Relaxed surfaces of CHf2In2 (R-3m)

Miller indices refer to the conventional cell with roughly a = 3.3 Å, c = 30.5 Å. A slab's termination, or an adsorbate's site, needn't be the most stable one. Unless it was free, the lattice is the bulk crystal's, which may come from another functional.

A (0001) slab (CHf2In2), relaxed in RPBE:
5
Lattice="3.3718 0 0 -1.6859 2.9201 0 0 0 22.4205" pbc="T T F"
In 0 0 7.436
Hf 0 1.947 9.979
C 1.686 0.973 11.21
Hf 0 0 12.441
In 0 1.947 14.985

A (0001) slab with H added as an adsorbate (C3HHf6In6), relaxed in RPBE with the first 9 atoms held:
16
Lattice="0 5.8401 0 -5.0577 2.9201 0 0 0 22.4205" pbc="T T F"
In 0 0 6.186
In -1.686 2.92 6.186
In -3.372 5.84 6.186
Hf -3.372 1.947 8.729
Hf 0 1.947 8.729
Hf -1.686 4.867 8.729
C -1.686 0.973 9.96
C -3.372 3.893 9.96
C 0 3.893 9.96
Hf -5.057 2.92 11.191
Hf -1.686 2.919 11.191
Hf -3.373 5.841 11.191
In -3.37 1.946 13.685
In -5.057 4.866 13.685
In -1.687 4.867 13.763
H -1.695 4.872 15.507

A (0001) slab with H added as an adsorbate (C3HHf6In6), relaxed in RPBE with the first 9 atoms held:
16
Lattice="0 5.8401 0 -5.0577 2.9201 0 0 0 22.4205" pbc="T T F"
In 0 0 6.186
In -1.686 2.92 6.186
In -3.372 5.84 6.186
Hf -3.372 1.947 8.729
Hf 0 1.947 8.729
Hf -1.686 4.867 8.729
C -1.686 0.973 9.96
C -3.372 3.893 9.96
C 0 3.893 9.96
Hf -0.004 0.003 11.164
Hf -1.685 2.916 11.189
Hf -3.367 5.842 11.189
In -3.414 1.971 13.674
In -0.059 2.003 13.778
In -1.764 4.89 13.778
H -1.036 0.598 14.894

A (0001) slab with H added as an adsorbate (C3HHf6In6), relaxed in RPBE with the first 9 atoms held:
16
Lattice="0 5.8401 0 -5.0577 2.9201 0 0 0 22.4205" pbc="T T F"
In 0 0 6.186
In -1.686 2.92 6.186
In -3.372 5.84 6.186
Hf -3.372 1.947 8.729
Hf 0 1.947 8.729
Hf -1.686 4.867 8.729
C -1.686 0.973 9.96
C -3.372 3.893 9.96
C 0 3.893 9.96
Hf -0.028 0.016 11.217
Hf -1.686 2.887 11.217
Hf -3.343 5.856 11.217
H -1.686 0.973 12.267
In -3.512 2.028 13.879
In -1.686 4.705 13.879
In -4.917 4.948 13.879
